Relaxed crystal structures

HgBC4N4 (R-3), relaxed in r2SCAN:
{"group": "R-3", "cell": {"a": 9.205, "c": 26.979}, "sites": [["Hg", "6c", 0, 0, 0.0469], ["N", "6c", 0, 0, 0.1286], ["C", "6c", 0, 0, 0.1711], ["B", "6c", 0, 0, 0.2301], ["C", "18f", 0.1883, 0.0976, 0.2487], ["N", "18f", 0.3259, 0.1691, 0.2617]]}

BaBC3N3(CN) (C2/m), relaxed in r2SCAN:
{"group": "C2/m", "cell": {"a": 8.178, "b": 14.17, "c": 5.893, "beta": 92.46}, "sites": [["Ba", "4h", 0, 0.3346, 0.5], ["B", "4i", -0.0021, 0, 0.1529], ["C", "4i", 0.1791, 0, 0.2551], ["N", "4i", 0.3112, 0, 0.3329], ["C", "8j", 0.9055, 0.0884, 0.251], ["N", "8j", 0.8366, 0.1486, 0.3384], ["C", "4g", 0, 0.2835, 0], ["N", "4g", 0, 0.3661, 0]]}

TlBC4N4 (I-4m2), relaxed in r2SCAN:
{"group": "I-4m2", "cell": {"a": 9.336, "c": 4.384}, "sites": [["Tl", "2a", 0, 0, 0], ["B", "2d", 0, 0.5, 0.75], ["C", "8i", 0.3578, 0, 0.4483], ["N", "8i", 0.2503, 0, 0.5778]]}

BaBC3N3 (R-3c), relaxed in r2SCAN:
{"group": "R-3c", "cell": {"a": 8.004, "c": 13.483}, "sites": [["Ba", "6b", 0, 0, 0], ["B", "6a", 0, 0, 0.25], ["C", "18e", 0.1875, 0, 0.25], ["N", "18e", 0.3343, 0, 0.25]]}

BeBC3N3 (R3m), relaxed in r2SCAN:
{"group": "R3m", "cell": {"a": 7.346, "c": 8.975}, "sites": [["B", "3a", 0, 0, 0], ["Be", "3a", 0, 0, 0.7606], ["C", "9b", -0.1173, 0.1173, 0.0284], ["N", "9b", -0.2078, 0.2078, 0.0428]]}

SrBC3N3 (R-3c), relaxed in r2SCAN:
{"group": "R-3c", "cell": {"a": 7.622, "c": 13.564}, "sites": [["Sr", "6b", 0, 0, 0], ["B", "6a", 0, 0, 0.25], ["C", "18e", 0.1964, 0, 0.25], ["N", "18e", 0.3506, 0, 0.25]]}
